Relaxed surfaces of Ba2ZnSe3 (Pnma)

Miller indices refer to the conventional cell with roughly a = 9.1 Å, b = 4.4 Å, c = 17.6 Å. A slab's termination, or an adsorbate's site, needn't be the most stable one. Unless it was free, the lattice is the bulk crystal's, which may come from another functional.

A (001) slab (8 Ba, 12 Se and 4 Zn atoms), relaxed in r2SCAN+rVV10 with the first 10 atoms held:
24
Lattice="4.4007 0 0 0 9.1106 0 0 0 32.0867" pbc="T T F"
Ba 1.1 2.273 12.203
Ba 3.3 6.838 13.75
Se 3.3 3.415 14.225
Se 1.1 0.059 14.771
Zn 3.3 1.248 15.366
Ba 1.1 3.814 16.721
Se 3.3 6.216 16.979
Se 3.3 1.661 17.795
Ba 1.1 8.369 18.053
Zn 3.3 5.804 19.407
Se 1.1 7.473 8.139
Ba 3.3 0.725 8.181
Se 1.1 2.884 8.883
Ba 3.3 5.26 9.257
Zn 1.1 7.836 10.555
Se 3.3 9.026 11.256
Se 1.1 5.688 11.719
Se 1.1 4.655 20.057
Se 3.3 7.992 20.518
Ba 3.3 2.235 21.037
Ba 1.1 7.006 22.569
Se 1.1 1.19 23.081
Zn 1.1 3.44 23.689
Se 3.3 4.676 23.662

A (110) slab (24 Ba, 36 Se and 12 Zn atoms), relaxed in r2SCAN+rVV10:
72
Lattice="10.1178 0 0 0 17.6411 0 0 0 28.3329" pbc="T T F"
Ba 6.643 12.755 8.175
Se 7.872 15.692 8.502
Se 8.49 7.524 8.649
Se 3.743 13.825 8.824
Zn 3.444 11.489 9.317
Ba 9.502 0.861 9.427
Se 10.033 3.926 9.436
Ba 4.926 16.887 9.379
Se 5.378 10.184 9.482
Zn 9.995 6.246 9.84
Ba 0.724 13.945 10.076
Ba 7.024 4.97 10.242
Se 6.531 1.745 10.338
Se 1.436 10.727 10.318
Se 2.527 0.975 10.522
Zn 7.695 15.239 10.934
Ba 8.628 9.478 11.034
Se 8.003 12.758 11.039
Ba 3.568 8.094 11.132
Se 3.997 4.798 11.259
Zn 4.383 2.38 11.367
Se 9.618 16.404 11.877
Ba 4.916 12.63 12.092
Se 0.493 7.009 12.16
Ba 1.21 3.685 12.321
Se 5.654 15.81 12.332
Se 6.558 7.552 12.533
Zn 1.599 11.238 12.809
Se 1.998 13.67 12.983
Ba 2.562 16.891 13.21
Ba 7.517 0.793 13.312
Se 8.14 4.02 13.266
Zn 8.522 6.418 13.443
Se 3.591 10.07 13.649
Ba 9.004 13.872 14.05
Se 4.447 1.827 14.075
Ba 5.215 5.051 14.283
Se 9.773 10.648 14.258
Se 0.511 1.25 14.684
Zn 5.698 15.239 14.89
Ba 6.702 9.613 15.021
Ba 1.539 8.07 15.123
Se 6.08 12.841 15.067
Se 2.104 4.85 15.35
Zn 2.503 2.418 15.524
Se 7.661 16.372 15.8
Se 8.566 6.99 16.001
Ba 2.892 12.505 16.012
Ba 9.304 3.809 16.241
Se 3.609 15.829 16.172
Se 4.602 7.583 16.456
Zn 9.836 11.201 16.966
Se 0.105 13.619 17.074
Ba 0.534 16.915 17.201
Ba 5.592 0.658 17.298
Se 6.216 3.938 17.294
Zn 6.525 6.418 17.399
Se 1.575 9.795 17.811
Se 2.665 1.906 18.015
Se 7.688 10.565 17.995
Ba 7.196 13.791 18.09
Ba 3.378 5.125 18.257
Zn 4.225 15.067 18.493
Se 8.841 1.363 18.851
Ba 4.718 9.681 18.906
Se 4.187 12.747 18.897
Zn 0.658 2.668 19.016
Ba 9.293 8.067 18.954
Se 0.359 5.004 19.509
Se 5.729 16.345 19.684
Se 6.348 6.872 19.831
Ba 7.576 3.934 20.158
